Relaxed surfaces of LuCr2Ga4 (I4/mmm)

Miller indices refer to the conventional cell with roughly a = 6.4 Å, c = 5.2 Å. A slab's termination, or an adsorbate's site, needn't be the most stable one. Unless it was free, the lattice is the bulk crystal's, which may come from another functional.

A (101) slab (6 Cr, 12 Ga and 3 Lu atoms), relaxed in PBEsol:
21
Lattice="5.1771 0 0 1.2175 5.0319 0 0 0 25.541" pbc="T T F"
Ga 2.571 0.406 7.467
Ga 0.999 2.403 7.467
Cr 3.579 2.817 7.983
Lu 6.294 4.953 8.627
Cr 2.642 2.079 9.734
Ga 5.207 2.402 9.972
Ga 3.559 4.496 9.972
Ga 3.928 0.638 11.527
Ga 1.544 3.668 11.527
Cr 1.324 1.042 11.899
Lu 3.96 3.116 12.771
Cr 0.2 0.158 13.642
Ga 2.774 0.561 14.014
Ga 1.198 2.564 14.014
Ga 4.36 1.736 15.569
Ga 2.713 3.829 15.569
Cr 5.277 4.152 15.807
Lu 1.626 1.279 16.914
Cr 4.34 3.415 17.558
Ga 4.131 0.794 18.074
Ga 1.743 3.828 18.074

A (101) slab (12 Cr, 24 Ga and 6 Lu atoms, net moment 2.5 μB), relaxed in PBEsol:
42
Lattice="6.403 0 0 0 8.137 0 0 0 27.0935" pbc="T T F"
Lu 0 0.425 7.739
Ga 1.512 2.777 8.61
Ga 4.891 2.777 8.61
Ga 1.91 6.689 8.645
Ga 4.493 6.689 8.645
Cr 3.202 0.844 8.772
Cr 0 4.995 8.773
Ga 1.99 4.663 10.327
Ga 4.413 4.663 10.327
Ga 1.215 0.589 10.371
Ga 5.189 0.589 10.371
Cr 3.202 2.238 10.596
Cr 0 6.318 10.569
Lu 0 3.094 11.463
Lu 3.202 7.158 11.487
Cr 3.202 3.918 12.597
Cr 0 7.985 12.648
Ga 1.942 1.586 12.78
Ga 4.461 1.586 12.78
Ga 1.25 5.652 12.758
Ga 5.153 5.652 12.758
Ga 1.26 3.641 14.314
Ga 5.143 3.641 14.314
Ga 1.952 7.712 14.335
Ga 4.451 7.712 14.335
Cr 3.202 5.379 14.446
Cr 0 1.309 14.496
Lu 3.202 2.133 15.631
Lu 0 6.206 15.607
Cr 0 2.989 16.498
Cr 3.202 7.046 16.524
Ga 1.987 4.638 16.722
Ga 4.416 4.638 16.722
Ga 1.212 0.564 16.766
Ga 5.191 0.564 16.766
Cr 3.202 0.232 18.321
Cr 0 4.383 18.322
Ga 1.292 6.675 18.448
Ga 5.111 6.675 18.448
Ga 1.69 2.45 18.484
Ga 4.713 2.45 18.484
Lu 3.202 4.802 19.355

A (110) slab (6 Cr, 12 Ga and 3 Lu atoms, net moment 3.1 μB), relaxed in PBEsol with the first 7 atoms held:
21
Lattice="5.0212 0 0 2.5106 4.5276 0 0 0 27.0438" pbc="T T F"
Ga 2.511 0 12.148
Cr 1.255 2.264 12.632
Cr 3.766 2.264 12.632
Ga 0 0 13.117
Lu 2.511 0 14.896
Ga 5.021 1.779 14.896
Ga 2.511 2.749 14.896
Ga 0 0 7.449
Ga 2.511 0 8.031
Cr 1.255 2.264 8.25
Cr 3.766 2.264 8.25
Lu 0 0 10.281
Ga 2.511 1.709 10.362
Ga 5.021 2.818 10.362
Ga 0 0 16.704
Cr 1.255 2.264 17.143
Cr 3.766 2.264 17.143
Ga 2.511 0 17.65
Lu 0 0 19.484
Ga 2.511 1.716 19.468
Ga 5.021 2.812 19.468

A (001) slab (10 Cr, 20 Ga and 5 Lu atoms, net moment 2.3 μB), relaxed in PBEsol:
35
Lattice="6.403 0 0 0 6.403 0 0 0 27.793" pbc="T T F"
Cr 0 3.202 8.246
Ga 1.322 1.211 8.819
Ga 5.081 1.211 8.819
Lu 3.202 3.202 8.822
Ga 1.322 5.192 8.819
Ga 5.081 5.192 8.819
Cr 0 3.202 10.147
Cr 3.202 0 10.155
Lu 0 0 11.339
Ga 1.937 1.946 11.37
Ga 4.466 1.946 11.37
Ga 1.937 4.457 11.37
Ga 4.466 4.457 11.37
Cr 3.202 0 12.567
Cr 0 3.202 12.807
Ga 1.278 1.23 13.896
Ga 5.125 1.23 13.896
Lu 3.202 3.202 13.896
Ga 1.278 5.173 13.896
Ga 5.125 5.173 13.896
Cr 0 3.202 14.986
Cr 3.202 0 15.226
Ga 1.937 1.946 16.423
Ga 4.466 1.946 16.423
Ga 1.937 4.457 16.423
Ga 4.466 4.457 16.423
Lu 0 0 16.454
Cr 3.202 0 17.638
Cr 0 3.202 17.646
Ga 1.322 1.211 18.974
Ga 5.081 1.211 18.974
Lu 3.202 3.202 18.971
Ga 1.322 5.192 18.974
Ga 5.081 5.192 18.974
Cr 0 3.202 19.547

A (211) slab (10 Cr, 20 Ga and 5 Lu atoms, net moment 4.3 μB), relaxed in PBEsol:
35
Lattice="5.1771 0 0 1.5246 7.9929 0 0 0 26.6999" pbc="T T F"
Ga 1.512 3.237 7.487
Ga 2.755 7.34 7.865
Cr 5.308 7.427 7.909
Lu 3.917 4.415 8.127
Ga 5.065 1.655 8.326
Cr 2.594 1.273 9.076
Ga 1.186 5.41 9.084
Ga 4.229 6.843 10.112
Cr 1.385 3.055 10.258
Ga 3.988 2.873 10.542
Lu 0.01 0.034 10.704
Ga 2.714 5.145 11.061
Cr 5.308 4.912 11.549
Ga 2.43 1.089 11.65
Ga 5.484 2.506 12.57
Cr 4.117 6.674 12.719
Ga 1.529 6.487 13.07
Lu 2.742 3.619 13.35
Ga 3.955 0.75 13.63
Cr 1.367 0.563 13.981
Ga 5.177 4.731 14.129
Ga 3.054 6.149 15.05
Cr 5.354 2.325 15.151
Ga 2.771 2.093 15.639
Lu 5.475 7.203 15.996
Ga 1.497 4.365 16.157
Cr 4.099 4.182 16.442
Ga 1.256 0.394 16.587
Ga 4.299 1.828 17.616
Cr 2.89 5.964 17.623
Ga 5.596 5.582 18.373
Lu 1.567 2.823 18.573
Cr 1.701 7.804 18.791
Ga 4.254 7.89 18.835
Ga 3.972 4 19.213

A (301) slab (12 Cr, 24 Ga and 6 Lu atoms, net moment 5.5 μB), relaxed in PBEsol:
42
Lattice="6.403 0 0 3.2015 8.184 0 0 0 26.0434" pbc="T T F"
Cr 6.403 7.092 7.681
Ga 1.39 2.742 7.796
Ga 5.013 2.742 7.796
Lu 6.403 0.079 7.861
Ga 4.412 5.452 8.064
Ga 8.395 5.452 8.064
Cr 3.202 1.082 8.687
Cr 3.202 3.524 9.587
Lu 6.403 4.607 9.887
Ga 5.05 7.413 9.884
Ga 7.756 7.413 9.884
Ga 1.231 1.826 10.227
Ga 5.172 1.826 10.227
Cr 3.202 5.754 10.594
Cr 3.202 8.094 11.628
Ga 1.908 3.867 11.845
Ga 4.495 3.867 11.845
Lu 3.202 1.045 12.018
Ga 5.142 6.418 12.195
Ga 7.664 6.418 12.195
Cr 6.403 2.209 12.526
Cr 6.403 4.528 13.517
Ga 1.261 0.32 13.849
Ga 5.142 0.32 13.849
Lu 3.202 5.692 14.026
Ga 1.908 2.87 14.199
Ga 4.495 2.87 14.199
Cr 6.403 6.827 14.416
Cr 3.202 0.983 15.449
Ga 5.172 4.911 15.817
Ga 7.634 4.911 15.817
Lu 6.403 2.13 16.157
Ga 4.554 7.509 16.159
Ga 8.252 7.509 16.159
Cr 3.202 3.213 16.457
Cr 3.202 5.655 17.357
Ga 1.992 1.285 17.979
Ga 4.412 1.285 17.979
Ga 5.013 3.995 18.248
Ga 7.793 3.995 18.248
Lu 6.403 6.658 18.182
Cr 3.202 7.829 18.363

A (112) slab (20 Cr, 40 Ga and 10 Lu atoms, net moment 6 μB), relaxed in PBEsol:
70
Lattice="5.1771 0 0 0 18.1105 0 0 0 26.2182" pbc="T T F"
Ga 1.03 10.792 7.514
Lu 1.226 13.605 7.638
Ga 1.088 16.425 7.612
Cr 3.627 11.231 7.882
Cr 3.681 16.002 7.95
Ga 2.513 8.91 8.307
Ga 2.594 0.184 8.43
Ga 3.719 13.609 8.84
Ga 3.224 4.511 8.871
Ga 5.03 2.792 9.622
Ga 5.019 6.265 9.594
Lu 5.028 9.032 9.576
Lu 5.115 0.033 9.714
Cr 2.676 11.366 9.743
Cr 2.458 6.803 9.77
Cr 2.454 2.252 9.932
Ga 0.098 11.806 9.86
Ga 0.113 15.367 9.915
Cr 2.702 15.817 9.855
Ga 1.368 4.545 10.617
Ga 1.656 13.574 10.747
Ga 2.276 9.113 11.017
Ga 2.376 18.051 11.137
Cr 1.426 2.263 11.921
Lu 3.852 4.529 11.928
Ga 3.9 7.299 11.871
Ga 4.009 1.765 11.995
Cr 1.306 6.794 11.954
Ga 3.896 10.828 11.956
Cr 1.324 11.35 12.14
Lu 4.053 13.588 12.063
Ga 3.992 16.352 12.086
Cr 1.392 15.809 12.155
Ga 0.274 9.05 12.759
Ga 0.42 0.021 12.916
Ga 1.105 4.507 13.302
Ga 1.25 13.588 13.459
Ga 2.71 6.286 14.132
Cr 0.133 6.829 14.063
Cr 0.201 11.288 14.078
Ga 2.693 2.763 14.223
Lu 2.649 9.05 14.156
Lu 2.85 -0.002 14.29
Cr 0.098 2.265 14.297
Ga 2.806 11.81 14.262
Ga 2.802 15.339 14.347
Cr 0.219 15.844 14.264
Ga 4.326 4.587 15.081
Ga 4.426 13.525 15.202
Ga 5.046 9.064 15.471
Ga 0.157 18.093 15.601
Cr 4.247 2.276 16.287
Ga 1.411 7.271 16.303
Cr 4 6.821 16.364
Ga 1.427 10.832 16.359
Cr 4.244 15.835 16.448
Lu 1.586 4.494 16.504
Cr 4.026 11.272 16.475
Ga 1.671 1.735 16.596
Lu 1.673 13.607 16.642
Ga 1.683 16.373 16.624
Ga 3.478 0.017 17.347
Ga 2.983 9.029 17.378
Ga 4.108 4.344 17.789
Ga 4.189 13.728 17.911
Cr 3.021 6.636 18.268
Cr 3.075 11.407 18.336
Ga 0.437 6.213 18.606
Lu 0.299 9.033 18.58
Ga 0.494 11.846 18.704

A (110) slab (24 Cr, 48 Ga and 12 Lu atoms), relaxed in PBEsol:
84
Lattice="5.0212 0 0 0 18.1105 0 0 0 28.8229" pbc="T T F"
Ga 2.511 1.613 7.719
Ga 0 2.647 7.718
Lu 2.511 4.595 7.724
Ga 0 6.448 7.72
Ga 2.511 7.468 7.858
Lu 0 17.785 7.873
Ga 2.511 9.789 8.593
Ga 0 13.624 9.075
Ga 0 4.448 9.43
Ga 2.511 17.896 9.374
Ga 0 9.064 9.726
Ga 2.511 13.662 9.758
Cr 1.303 6.64 9.996
Cr 3.718 6.64 9.996
Cr 1.172 11.442 9.954
Cr 3.849 11.442 9.954
Cr 1.095 15.851 10.038
Cr 3.926 15.851 10.038
Cr 1.292 2.205 10.071
Cr 3.729 2.205 10.071
Ga 2.511 4.441 10.49
Ga 0 0.031 10.556
Lu 2.511 9.074 11.636
Lu 0 13.547 11.905
Ga 0 7.365 12.035
Ga 0 10.738 12.036
Ga 2.511 11.873 12.026
Ga 2.511 15.266 12.072
Lu 0 4.568 12.213
Ga 2.511 6.328 12.235
Lu 2.511 18.067 12.221
Ga 0 1.77 12.325
Ga 2.511 2.726 12.309
Ga 0 16.334 12.318
Ga 0 9.059 13.829
Ga 2.511 13.553 13.85
Ga 2.511 4.54 14.081
Ga 0 18.09 14.22
Cr 1.253 11.312 14.29
Cr 3.768 11.312 14.29
Cr 1.153 6.778 14.382
Cr 3.868 6.778 14.382
Cr 1.358 15.833 14.441
Cr 3.663 15.833 14.441
Cr 1.258 2.257 14.533
Cr 3.763 2.257 14.533
Ga 2.511 9.035 14.603
Ga 0 13.595 14.742
Ga 2.511 0.004 14.994
Ga 0 4.498 14.973
Ga 2.511 7.279 16.505
Ga 2.511 10.825 16.498
Ga 0 11.782 16.514
Lu 0 9.012 16.602
Lu 2.511 13.623 16.61
Ga 0 15.384 16.588
Ga 2.511 1.682 16.787
Ga 0 2.817 16.796
Ga 0 6.21 16.751
Ga 2.511 16.42 16.788
Lu 2.511 4.492 16.918
Lu 0 0.019 17.187
Ga 2.511 9.087 18.267
Ga 0 13.496 18.333
Cr 1.416 6.796 18.785
Cr 3.605 6.796 18.785
Cr 1.219 11.26 18.752
Cr 3.803 11.26 18.752
Cr 1.207 15.695 18.827
Cr 3.814 15.695 18.827
Cr 1.338 2.386 18.869
Cr 3.683 2.386 18.869
Ga 2.511 0.008 19.096
Ga 0 4.607 19.065
Ga 0 8.841 19.449
Ga 2.511 13.503 19.393
Ga 2.511 4.569 19.748
Ga 0 0.733 20.23
Lu 2.511 8.73 20.95
Ga 0 16.524 20.965
Ga 0 10.669 21.104
Ga 2.511 11.702 21.105
Lu 0 13.65 21.099
Ga 2.511 15.504 21.103
